Relaxed structures: amorphous SiO2/HfO2 with an oxide layer of 50% Al and 50% Mo

Each slab has the added oxide between SiO2 below and HfO2 above. Learned potentials melted, quenched and relaxed it. DFT then relaxed only its middle, for up to 12 steps.

A slab (Al4Hf24Mo4O114Si24), relaxed in r2SCAN:
170
Lattice="10.5 0 0 0 10.5 0 0 0 30" pbc="T T F"
O 6.755 5.609 5.474
O 3.919 6.022 5.465
O 9.316 6.219 5.482
O 10.026 8.776 5.481
O 8.464 3.611 5.649
O 1.366 6.71 5.647
O 8.96 0.891 5.863
Si 8.218 5.173 6.048
Si 10.4 7.28 6.049
Si 5.292 5.45 6.148
O 2.693 2.35 6.161
O 5.055 3.831 6.215
O 0.951 0.298 6.329
Si 9.948 10.167 6.331
Si 2.692 6.386 6.499
Si 8.991 2.382 6.568
Si 4.161 2.634 6.833
O 0.071 2.704 6.84
O 4.995 1.237 6.856
Si 1.38 1.749 6.927
O 3.12 7.67 7.393
O 5.401 6.365 7.515
O 5.299 9.043 7.467
O 2.547 5.173 7.592
O 8.339 5.241 7.667
O 10.437 7.407 7.68
O 9.418 9.768 7.829
O 8.08 2.36 7.922
Si 5.199 0.071 7.982
Si 4.609 7.704 8.05
O 3.86 3.095 8.355
O 1.715 1.569 8.49
O 6.625 0.3 8.69
Si 9.597 8.398 8.679
Si 3.162 4.442 8.92
O 8.208 7.57 8.948
O 3.906 0.121 8.96
Si 8.342 5.941 9.108
Si 7.528 1.536 9.208
Si 2.664 0.897 9.591
O 4.925 7.594 9.641
O 6.891 5.538 9.724
O 1.909 4.168 9.917
O 4.266 5.175 9.873
O 8.834 1.141 10.105
O 9.558 5.579 10.077
O 10.205 8.68 10.145
O 6.511 2.359 10.193
Si 5.497 6.18 10.27
O 1.707 10.489 10.517
O 3.337 1.948 10.59
O 10.379 3.03 11.133
Si 1.284 3.862 11.377
Si 9.36 1.808 11.501
Si 9.671 5.667 11.709
Si 6.393 2.505 11.813
O 5.913 6.458 11.836
Si 9.976 8.613 11.75
Si 1.307 0.084 12.089
O 0.671 5.19 12.06
Si 3.419 1.982 12.192
O 6.057 4.002 12.216
O 8.646 9.447 12.231
O 10.412 0.898 12.331
O 7.925 2.057 12.315
O 8.341 5.045 12.344
O 9.623 7.164 12.265
O 2.419 3.288 12.445
O 5.014 1.861 12.491
O 0.838 9.092 12.493
Si 6.772 5.348 12.712
O 2.586 0.73 12.854
O 5.948 9.958 12.897
Mo 7.423 9.644 13.627
O 6.65 5.574 14.265
O 2.514 5.835 14.383
O 0.154 3.997 14.531
O 7.196 8.266 14.696
O 7.893 0.46 14.757
Mo 1.54 4.602 15.289
O 1.756 8.124 15.272
O 4.493 8.202 15.306
Mo 3.263 7.173 15.778
O 2.667 3.286 15.88
Al 6.216 5.404 15.894
O 10.387 0.497 16.089
O 4.428 5.588 16.101
O 9.252 8.807 16.204
Al 7.655 8.19 16.504
Mo 8.711 0.502 16.622
O 6.154 3.757 16.597
O 1.137 5.593 16.709
Hf 0.681 8.959 16.691
O 6.995 6.613 16.916
O 8.164 2.126 17.038
O 7.131 9.841 17.054
Hf 4.164 3.78 17.172
O 3.001 7.333 17.554
O 1.951 9.979 17.66
O 4.612 2.278 18.335
O 9.154 0.187 18.426
O 0.413 7.829 18.447
Hf 6.874 3.068 18.529
O 2.871 4.417 18.668
O 8.057 4.724 18.746
O 5.474 4.852 18.716
O 8.266 8.05 18.694
Hf 1.611 6.219 18.846
O 5.723 8.209 18.886
O 0.48 4.492 18.994
O 1.098 1.521 19.118
Hf 7 6.432 19.095
O 6.545 1.142 19.172
Hf 7.163 9.764 19.204
Al 1.842 10.433 19.289
Al 1.671 3.143 19.573
O 8.562 2.666 19.941
O 3.423 10.129 19.986
O 3.219 6.572 20.128
Hf 9.808 1.123 20.249
Hf 4.729 1.346 20.209
Hf 9.728 8.096 20.205
Hf 9.467 4.545 20.282
Hf 4.301 4.684 20.335
Hf 4.4 8.264 20.32
O 3.194 2.86 20.546
O 8.511 6.412 20.541
O 0.675 9.847 20.558
O 5.802 3.117 20.685
O 0.582 6.494 20.677
O 8.594 9.859 20.655
O 5.718 6.431 20.772
O 5.767 9.909 20.799
O 0.412 2.984 20.889
O 4.632 1.196 22.398
O 9.883 1.201 22.395
O 4.636 4.697 22.398
O 9.886 4.702 22.397
O 4.638 8.202 22.401
O 9.889 8.194 22.399
O 1.907 1.195 22.591
O 7.157 1.197 22.595
O 1.911 4.697 22.593
O 7.161 4.697 22.592
O 1.916 8.195 22.592
O 7.163 8.195 22.594
Hf 0.793 2.946 22.879
Hf 6.043 2.947 22.882
Hf 0.795 6.447 22.882
Hf 6.047 6.446 22.883
Hf 0.796 9.944 22.878
Hf 6.044 9.945 22.883
Hf 3.378 1.195 23.98
Hf 8.628 1.197 23.98
Hf 3.379 4.694 23.982
Hf 8.63 4.697 23.982
Hf 3.382 8.195 23.983
Hf 8.632 8.195 23.982
O 9.92 2.949 24.348
O 9.922 9.948 24.346
O 2.229 2.944 24.408
O 4.67 2.946 24.35
O 7.48 2.948 24.409
O 2.232 6.446 24.412
O 4.673 6.444 24.351
O 7.483 6.446 24.411
O 9.924 6.446 24.354
O 2.231 9.944 24.407
O 4.673 9.947 24.356
O 7.482 9.945 24.409

A slab (Al4Hf24Mo4O114Si24), relaxed in r2SCAN:
170
Lattice="10.5 0 0 0 10.5 0 0 0 30" pbc="T T F"
O 10.116 6.56 5.439
O 10.09 9.16 5.369
O 9.346 1.275 5.453
O 9.196 4.045 5.585
O 2.081 8.043 5.679
Si 0.441 7.893 5.95
O 7.469 5.895 6.119
Si 9.2 10.285 6.145
Si 9.087 5.543 6.23
O 7.614 9.796 6.241
O 4.703 9.292 6.269
O 5.853 1.203 6.435
Si 9.341 2.633 6.374
O 4.55 5.86 6.426
Si 3.198 8.731 6.751
Si 6.062 10.117 6.781
O 5.995 3.833 6.896
Si 6.083 5.442 6.893
O 0.166 2.857 7.276
O 2.293 9.936 7.345
Si 6.465 2.39 7.378
O 8.076 2.392 7.354
Si 3.392 6.002 7.627
O 0.282 7.858 7.592
O 10.027 10.475 7.55
O 1.754 5.787 7.694
O 9.614 5.577 7.807
O 3.493 7.612 7.904
Si 1.002 10.329 8.245
O 6.267 6.156 8.335
Si 0.398 6.431 8.402
O 6.15 9.936 8.397
O 3.85 4.76 8.597
O 1.461 1.271 8.826
Si 0.568 2.601 8.818
O 6.029 2.026 8.896
Si 6.345 0.543 9.55
O 1.638 3.633 9.509
O 1.155 9.35 9.531
O 9.633 2.808 9.84
Si 6.786 6.061 9.838
Si 3.146 4.099 9.912
O 7.84 4.825 9.897
O 0.43 6.458 9.999
O 7.905 0.475 10.097
O 7.537 7.44 10.257
O 4.188 2.979 10.457
O 5.197 0.111 10.559
Si 8.368 3.547 10.726
O 5.514 5.905 10.793
O 3.068 5.202 11.116
Si 1.341 9.639 11.109
O 6.904 2.833 11.223
Si 8.819 0.125 11.387
O 10.441 10.488 11.368
O 2.685 10.446 11.546
Si 0.401 6.834 11.59
Si 5.291 2.869 11.684
Si 7.945 7.775 11.795
O 1.289 8.172 11.825
Si 4.303 0.116 11.917
Si 4.442 5.535 11.964
O 9.387 7.125 12.043
O 9.005 4.113 12.13
O 8.134 9.359 12.067
O 8.687 1.338 12.5
O 4.76 1.571 12.523
O 5.041 4.165 12.625
O 0.71 5.578 12.593
O 6.883 7.273 12.843
O 4.78 9.437 12.845
O 4.214 6.667 13.048
Si 10.093 4.595 13.237
Al 5.351 7.922 13.364
O 0.361 3.126 13.584
Mo 9.733 1.716 13.946
O 0.112 0.384 14.445
O 9.426 5.01 14.656
O 2.482 9.399 14.845
O 5.985 8.281 15.012
O 8.635 2.214 15.219
O 8.838 7.476 15.784
Mo 7.492 8.633 15.862
O 8.025 10.334 15.886
O 1.975 7.043 16.195
Mo 2.244 8.797 16.392
Hf 8.896 5.385 16.538
O 2.833 1.194 16.782
O 6.912 5.677 16.892
Hf 8.479 1.459 17.218
O 0.06 1.549 17.271
O 3.761 9.012 17.314
O 0.797 9.635 17.292
O 8.944 3.559 17.472
O 0.303 5.481 17.519
O 6.958 8.507 17.479
O 3.664 5.428 17.697
Al 5.42 5.909 17.768
Al 1.967 6.196 17.809
Mo 1.645 1.137 17.966
O 6.889 2.148 18.052
O 1.751 2.857 18.805
O 1.937 7.79 18.751
O 8.683 10.49 18.851
O 5.382 7.297 18.999
Hf 0.051 4.162 19.137
O 5.588 4.668 19.108
O 8.734 5.264 19.173
O 5.464 9.96 19.209
Hf 3.553 3.937 19.33
O 9.022 7.928 19.254
O 2.063 10.413 19.27
Hf 7.422 3.571 19.37
Hf 0.25 8.944 19.385
O 1.873 5.295 19.51
Hf 3.727 8.798 19.466
Hf 7.139 8.797 19.481
O 4.244 2.169 19.754
O 9.378 2.597 19.8
Hf 5.337 0.845 20.67
Hf 8.791 0.911 20.71
O 7.033 2.089 20.717
Hf 5.475 6.091 20.761
Hf 9.017 6.432 20.775
O 3.539 7.227 20.8
O 0.423 7.406 20.812
O 7.117 7.371 20.914
Al 1.922 6.418 20.973
O 10.374 10.103 20.981
O 3.845 4.687 21.125
O 10.454 4.843 21.086
O 3.855 9.956 21.139
O 7.217 10.063 21.125
O 7.131 4.818 21.154
O 1.894 0.739 22.795
O 5.406 0.734 22.799
O 8.906 0.738 22.797
O 1.889 5.987 22.792
O 5.405 5.984 22.794
O 8.893 5.989 22.795
O 1.895 3.463 22.986
O 5.398 3.458 22.984
O 8.895 3.462 22.988
O 1.9 8.713 22.982
O 5.403 8.71 22.987
O 8.901 8.712 22.992
Hf 0.144 4.581 23.276
Hf 3.646 4.577 23.273
Hf 7.146 4.581 23.278
Hf 0.151 9.833 23.279
Hf 3.651 9.829 23.279
Hf 7.154 9.829 23.281
Hf 1.895 1.996 24.377
Hf 5.399 1.996 24.378
Hf 8.898 1.996 24.378
Hf 1.897 7.247 24.372
Hf 5.4 7.243 24.376
Hf 8.899 7.244 24.38
O 3.648 0.705 24.746
O 0.144 5.955 24.748
O 3.647 5.954 24.738
O 0.151 0.705 24.753
O 7.154 0.706 24.75
O 0.145 3.148 24.805
O 3.647 3.145 24.803
O 7.144 3.147 24.807
O 7.148 5.954 24.752
O 0.153 8.396 24.805
O 3.648 8.394 24.804
O 7.148 8.396 24.809

A slab (Al4Hf24Mo4O114Si24), relaxed in r2SCAN:
170
Lattice="10.5 0 0 0 10.5 0 0 0 30" pbc="T T F"
O 8.869 8.301 5.404
O 10.175 5.834 5.525
O 0.759 0.532 5.661
O 0.396 3.266 5.707
O 6.502 7.397 5.651
O 6.655 10.052 5.654
O 6.299 2.237 5.79
O 8.28 4 5.805
O 0.887 8.255 5.966
Si 7.415 8.677 6.048
Si 10.03 7.358 6.092
Si 9.808 4.388 6.199
O 5.803 4.938 6.203
Si 6.811 3.659 6.397
Si 0.844 1.93 6.512
Si 6.358 0.833 6.635
Si 0.954 9.727 6.647
Si 6.037 6.415 6.846
O 2.39 1.992 7.075
O 2.43 9.941 7.315
O 4.859 0.7 7.351
O 7.738 0.859 7.534
O 4.779 7.23 7.488
O 10.222 1.77 7.711
O 9.678 7.114 7.655
O 7.6 8.695 7.69
O 10.159 9.803 7.669
Si 3.263 0.778 7.785
O 9.866 4.404 7.814
O 6.827 3.411 7.993
O 7.197 6.24 8.005
Si 9.21 0.554 8.181
Si 8.287 7.394 8.423
O 2.878 5.903 8.555
O 4.265 3.652 8.812
Si 3.914 7.117 8.831
Si 5.82 3.375 9.229
O 1.561 3.837 9.163
Si 10.452 4.026 9.251
O 3.118 0.937 9.399
Si 2.992 4.507 9.359
O 3.031 8.347 9.406
O 8.937 0.293 9.756
O 5.959 1.926 9.917
O 8.613 7.593 9.98
O 10.045 2.697 10.09
O 4.889 6.719 10.075
O 9.873 5.185 10.234
O 6.339 4.468 10.287
O 0.729 8.033 10.7
O 3.281 4.822 10.936
Si 2.304 8.366 10.876
Si 2.901 0.846 11.01
Si 9.686 7.867 11.193
Si 8.677 0.208 11.363
Si 4.166 6.114 11.414
O 2.417 9.864 11.45
Si 5.88 1.561 11.496
O 1.72 1.884 11.501
Si 0.164 2.402 11.573
O 4.352 1.051 11.738
O 7.11 0.518 11.75
Si 9.511 5.077 11.829
Si 6.444 4.443 11.898
O 3.106 7.292 11.854
O 9.114 9.226 11.871
O 9.668 1.252 12.136
O 7.975 4.769 12.269
O 9.72 6.634 12.273
O 6.091 2.927 12.377
O 10.457 3.837 12.374
O 5.341 5.565 12.414
O 2.727 3.742 14.14
O 6.128 0.014 15.387
Mo 2.8 4.202 15.757
O 2.971 6.022 15.79
O 9.25 4.279 16.348
O 4.175 3.367 16.5
O 6.608 8.11 16.602
O 1.421 3.49 16.681
O 9.452 8.138 16.685
Mo 5.914 9.771 16.865
O 6.605 3.497 17.163
O 1.721 8.891 17.245
O 4.153 8.909 17.21
Hf 3.149 7.037 17.522
O 4.571 0.722 17.571
Mo 8.319 3.705 17.619
O 8.848 1.997 17.759
Al 3.006 10.286 17.824
O 1.034 6.549 17.93
Al 6.694 6.943 17.89
Mo 0.137 8.187 17.863
O 1.531 0.958 17.957
O 5.061 6.373 18.022
O 7.941 5.748 18.142
O 7.177 10.296 18.053
Hf 5.043 2.577 18.212
Al 1.647 2.704 18.241
O 2.985 5.303 18.606
O 10.23 9.617 19.038
O 3.185 2.445 19.12
Hf 8.302 0.84 19.459
O 6.566 1.877 19.523
O 0.976 3.77 19.506
O 2.738 10.071 19.547
Al 1.058 0.275 19.65
O 8.55 3.816 19.623
O 9.988 7.278 19.587
O 6.78 7.527 19.574
O 3.073 7.449 19.676
O 5.024 3.906 19.803
O 10.202 1.429 19.933
Hf 1.39 5.838 19.958
Hf 4.636 5.906 20.017
Hf 8.382 5.906 20.16
O 8.218 9.815 20.843
O 6.687 5.197 20.979
O 10.137 5.18 21.029
Hf 3.162 3.119 21.058
Hf 10.147 3.149 21.081
Hf 6.559 3.208 21.137
O 2.986 5.083 21.087
Hf 3.083 8.867 21.147
O 4.908 9.754 21.099
Hf 10.061 8.631 21.207
Hf 6.5 8.668 21.227
O 1.111 9.909 21.289
O 8.314 2.182 21.607
O 4.852 7.249 21.633
O 1.277 7.341 21.588
O 1.434 2.278 21.674
O 4.85 2.253 21.724
O 8.38 7.34 21.715
O 3.092 3.304 23.315
O 6.597 3.307 23.319
O 10.089 3.308 23.315
O 3.095 8.554 23.324
O 6.6 8.556 23.323
O 10.093 8.559 23.327
O 3.097 0.777 23.509
O 6.601 0.779 23.513
O 10.097 0.779 23.515
O 3.092 6.027 23.513
O 6.597 6.03 23.518
O 10.096 6.032 23.523
Hf 1.347 1.894 23.795
Hf 4.848 1.894 23.798
Hf 8.348 1.898 23.801
Hf 1.345 7.146 23.811
Hf 4.845 7.145 23.804
Hf 8.347 7.148 23.812
Hf 3.093 4.556 24.9
Hf 6.595 4.559 24.905
Hf 10.094 4.556 24.905
Hf 3.098 9.81 24.905
Hf 6.599 9.81 24.906
Hf 10.097 9.812 24.91
O 1.35 0.459 25.328
O 4.848 0.457 25.327
O 8.348 0.461 25.333
O 1.343 3.263 25.266
O 4.844 3.263 25.271
O 8.345 3.266 25.276
O 1.346 5.705 25.338
O 4.841 5.705 25.328
O 8.344 5.707 25.337
O 1.347 8.517 25.281
O 4.85 8.514 25.276
O 8.346 8.518 25.285

A slab (Al4Hf24Mo4O114Si24), relaxed in r2SCAN:
170
Lattice="10.5 0 0 0 10.5 0 0 0 30" pbc="T T F"
O 4.819 0.511 5.496
O 5.513 8.206 5.648
O 2.461 5.691 5.66
O 10.147 10.12 5.737
O 2.208 0.648 5.824
O 5.112 5.533 5.837
O 7.657 6.452 5.801
O 1.726 8.403 5.763
O 7.354 10.024 5.764
O 3.628 3.132 5.851
O 10.402 6.494 6.03
Si 5.764 9.775 6.092
Si 3.611 1.467 6.173
Si 6.106 6.777 6.24
Si 1.202 9.896 6.243
Si 3.704 4.766 6.263
Si 1.471 6.856 6.298
Si 8.765 9.824 6.581
Si 8.962 6.721 6.772
O 8.879 8.307 7.177
O 5.441 9.821 7.699
O 8.666 0.412 7.771
O 3.866 1.414 7.773
O 6.324 6.992 7.846
O 1.096 9.805 7.847
O 8.414 3.063 7.918
O 3.632 4.993 7.883
O 1.766 6.825 7.907
O 8.94 5.704 8.052
Si 5.03 0.634 8.59
O 6.371 1.542 8.64
Si 7.987 1.631 8.568
Si 3.048 6.274 8.728
Si 8.961 4.293 8.848
O 4.09 7.516 8.927
O 0.04 3.918 9.209
Si 5.651 7.28 9.265
Si 0.884 10.207 9.368
O 0.868 1.323 9.458
O 4.422 0.283 10.025
O 5.8 5.874 9.998
O 9.993 9.72 10.036
O 8.457 1.621 10.13
Si 0.841 2.803 10.131
O 7.892 4.323 10.11
O 2.805 5.721 10.217
O 6.249 8.438 10.223
O 1.985 9.347 10.198
O 2.434 3.022 10.373
O 5.195 3.567 10.825
Si 6.44 4.657 10.808
Si 3.691 3.194 11.406
O 10.395 2.815 11.47
Si 4.391 0.249 11.641
Si 8.997 1.981 11.621
Si 9.72 9.684 11.632
Si 2.026 8.831 11.745
Si 6.733 8.889 11.718
O 8.336 8.903 11.74
Si 3.1 5.958 11.806
O 2.135 7.25 12.045
O 5.917 10.29 12.072
O 3.964 1.745 12.151
O 9.442 0.601 12.338
O 6.755 5.191 12.303
O 3.333 9.675 12.275
O 3.118 4.398 12.362
O 4.493 6.492 12.375
O 0.56 9.155 12.383
O 7.848 2.505 12.64
O 6.469 7.851 12.893
Si 5.934 6.348 13.107
O 1.033 1.559 14.214
Hf 7.338 1.744 14.405
O 2.403 6.024 14.403
O 7.424 10.152 14.495
O 6.04 6.054 14.649
O 5.828 2.667 15.04
O 8.791 2.769 15.367
O 2.936 10.166 15.37
Mo 2.022 1.241 15.534
O 9.582 5.409 15.592
O 3.224 2.536 15.756
O 9.464 9.277 16.029
Mo 2.644 6.065 16.051
O 4.177 7.526 16.122
Al 4.737 3.287 16.245
Mo 7.818 9.569 16.155
O 4.313 5.025 16.312
Al 5.606 6.451 16.264
Mo 8.845 4.187 16.452
Al 3.129 8.853 16.48
O 7.254 0.828 16.64
O 1.601 4.756 16.636
O 1.732 7.714 16.559
O 6.856 8.021 16.587
O 7.108 4.759 16.707
O 1.056 1.17 17.021
O 9.941 3.768 17.888
O 5.136 2.824 17.976
O 5.478 6.387 18.215
O 3.032 9.36 18.163
O 8.114 9.666 18.331
O 2.718 6.242 18.442
O 7.678 2.881 18.513
O 0.181 6.389 18.49
O 5.584 9.816 18.46
Hf 6.601 1.1 18.636
O 7.915 6.317 18.618
O 2.162 2.754 18.686
Hf 1.3 4.664 18.724
O 0.55 9.886 18.723
Hf 6.615 4.652 18.765
Hf 1.357 8.045 18.754
Hf 6.688 8.068 18.797
Al 1.313 1.067 18.855
O 10.339 1.383 19.822
Hf 3.826 2.798 19.844
Hf 9.136 2.945 19.946
Hf 4.019 6.311 19.935
Hf 4.062 9.792 19.88
Hf 9.38 9.89 19.927
O 5.071 1.189 20.027
O 5.062 4.508 20.031
Hf 9.323 6.372 20.01
O 2.562 0.857 20.23
O 10.386 4.53 20.247
O 5.162 8.015 20.181
O 7.84 1.014 20.32
O 10.381 8.104 20.259
O 2.601 4.615 20.396
O 7.802 4.582 20.439
O 2.622 8.054 20.377
O 7.891 8.151 20.43
O 3.74 2.813 22.037
O 3.735 6.312 22.036
O 3.741 9.826 22.038
O 8.992 2.814 22.055
O 8.988 6.317 22.054
O 8.996 9.823 22.055
O 1.21 2.813 22.241
O 6.466 2.816 22.247
O 1.207 6.312 22.237
O 6.462 6.317 22.241
O 1.213 9.815 22.243
O 6.467 9.818 22.246
Hf 2.328 1.065 22.523
Hf 7.582 1.067 22.54
Hf 2.324 4.564 22.52
Hf 7.578 4.566 22.537
Hf 2.322 8.064 22.519
Hf 7.577 8.067 22.538
Hf 4.987 2.815 23.628
Hf 10.244 2.811 23.637
Hf 4.986 6.315 23.625
Hf 10.242 6.312 23.637
Hf 4.99 9.819 23.626
Hf 10.246 9.814 23.638
O 3.696 1.07 23.998
O 8.95 1.066 24.016
O 3.693 4.567 23.994
O 8.946 4.565 24.011
O 3.693 8.067 23.988
O 8.947 8.066 24.011
O 0.894 1.063 24.058
O 6.136 1.065 24.06
O 0.889 4.562 24.055
O 6.133 4.568 24.055
O 0.889 8.06 24.053
O 6.132 8.066 24.056

A slab (Al4Hf24Mo4O114Si24), relaxed in r2SCAN:
170
Lattice="10.5 0 0 0 10.5 0 0 0 30" pbc="T T F"
O 3.032 5.545 5.417
O 3.666 2.724 5.494
O 1.016 7.548 5.452
O 10.329 9.98 5.643
O 8.821 7.913 5.718
O 6.169 8.656 5.842
O 4.324 0.111 5.879
O 1.853 0.997 6.025
O 9.912 2.078 6.139
O 6.963 6.157 6.082
Si 2.386 6.914 6.099
O 3.54 8.05 6.08
Si 10.304 8.427 6.121
Si 3.625 4.202 6.184
Si 3.38 1.358 6.346
Si 7.364 7.682 6.386
Si 4.714 9.126 6.423
Si 0.332 0.782 6.461
O 7.902 3.769 6.571
O 5.187 4.408 6.551
O 10.488 4.592 6.862
Si 6.7 4.818 6.928
Si 9.413 3.357 7.006
O 2.556 3.998 7.407
O 1.871 6.428 7.583
Si 1.29 4.928 7.819
O 10.494 8.426 7.751
O 3.558 1.579 7.953
O 7.48 7.823 7.985
O 4.841 9.188 8.025
O 0.295 0.471 8.064
O 6.757 5.049 8.539
O 9.469 2.91 8.567
Si 10.331 9.633 8.84
O 4.723 3.605 9.167
O 5.566 1.079 9.259
Si 4.29 2.08 9.327
O 0.883 4.541 9.342
Si 5.181 10.023 9.328
Si 7.635 8.419 9.49
O 8.896 9.431 9.529
Si 5.922 4.473 9.803
Si 10.299 3.437 9.864
O 0.918 9.266 9.996
O 6.461 9.372 9.983
O 3.886 9.736 10.228
O 0.445 2.147 10.631
O 6.741 3.433 10.695
O 7.476 7.306 10.694
O 3.667 1.991 10.824
O 5.428 5.709 10.756
O 9.254 4.12 10.895
O 8.531 1.64 11.437
Si 6.109 6.945 11.542
Si 8.065 3.211 11.577
Si 0.94 9.127 11.6
Si 3.985 9.342 11.785
Si 10.097 1.434 11.851
O 4.983 8.051 11.931
O 0.232 7.75 12.146
O 0.068 10.395 12.123
O 2.451 9.025 12.191
Si 3.82 1.627 12.417
O 4.564 0.152 12.55
O 2.379 1.463 13.027
O 7.843 3.645 13.071
O 6.665 6.499 13.061
O 10.272 2.169 13.267
O 4.613 2.763 13.289
O 0.445 5.418 13.607
Si 0.236 6.993 13.57
Al 1.124 1.527 14.152
O 9.239 7.292 14.265
O 6.989 8.963 14.285
Mo 7.442 7.375 14.476
O 1.34 7.746 14.521
Al 7.705 3.292 14.726
Si 4.787 3.168 14.869
Al 0.22 4.298 14.911
O 6.158 3.919 15.172
O 1.036 0.244 15.332
O 7.778 1.643 15.406
O 1.112 2.836 15.361
O 4.96 1.669 15.634
O 3.57 3.941 15.586
O 9.031 4.114 15.557
O 6.956 6.872 16.123
O 9.084 9.826 16.144
Mo 1.975 8.071 16.229
O 3.14 9.315 16.389
O 0.625 5.106 16.49
O 2.926 6.643 16.692
Mo 8.163 0.56 16.803
O 6.443 10.419 16.916
Hf 1.027 1.298 16.95
O 9.568 1.998 17.146
Hf 2.607 4.664 17.188
Mo 4.768 0.905 17.281
O 0.61 8.16 17.328
O 3.05 1.349 17.358
Hf 9.707 3.993 17.516
Al 7.339 6.914 17.893
O 1.248 3.161 18.106
O 8.395 5.503 18.243
O 8.289 8.258 18.291
O 5.43 2.028 18.416
O 4.186 4.572 18.427
O 0.798 0.057 18.488
O 8.552 0.364 18.745
O 4.641 10.072 18.725
O 5.931 6.963 19.031
O 1.687 5.385 19.056
Hf 9.972 8.851 19.05
O 8.951 3.352 19.435
O 1.493 8.533 19.844
Hf 4.923 8.532 19.977
Hf 1.683 3.384 20.117
Hf 4.879 5.352 20.071
O 9.929 7.01 20.122
O 3.048 1.754 20.203
Hf 1.638 0.147 20.337
Hf 8.723 5.243 20.28
Hf 5.133 0.984 20.438
Hf 8.82 1.449 20.393
O 3.672 6.988 20.418
O 0.384 1.894 20.531
Hf 1.486 6.667 20.494
O 6.86 1.833 20.695
O 6.789 4.836 20.793
O 6.314 9.68 20.797
O 10.108 9.986 20.833
O 0.079 4.607 20.947
O 3.514 9.812 20.934
O 3.287 4.393 20.958
O 1.575 0.59 22.514
O 5.082 0.592 22.509
O 8.585 0.586 22.518
O 1.571 5.837 22.514
O 5.08 5.837 22.51
O 8.576 5.836 22.514
O 1.575 3.313 22.703
O 5.078 3.315 22.703
O 8.576 3.308 22.703
O 1.579 8.565 22.706
O 5.083 8.567 22.694
O 8.585 8.562 22.706
Hf 3.326 4.433 22.996
Hf 6.829 4.433 22.997
Hf 10.324 4.432 22.996
Hf 3.332 9.684 22.992
Hf 6.836 9.685 22.992
Hf 10.332 9.685 23.003
Hf 1.577 1.848 24.095
Hf 5.079 1.85 24.093
Hf 8.578 1.848 24.099
Hf 1.576 7.099 24.095
Hf 5.079 7.102 24.087
Hf 8.578 7.097 24.096
O 3.334 0.56 24.46
O 6.83 0.561 24.462
O 10.332 0.559 24.475
O 3.327 3.001 24.523
O 6.827 3.002 24.527
O 10.326 3 24.523
O 3.327 5.812 24.46
O 6.829 5.811 24.466
O 10.326 5.808 24.466
O 10.329 8.25 24.531
O 3.333 8.251 24.517
O 6.827 8.252 24.518
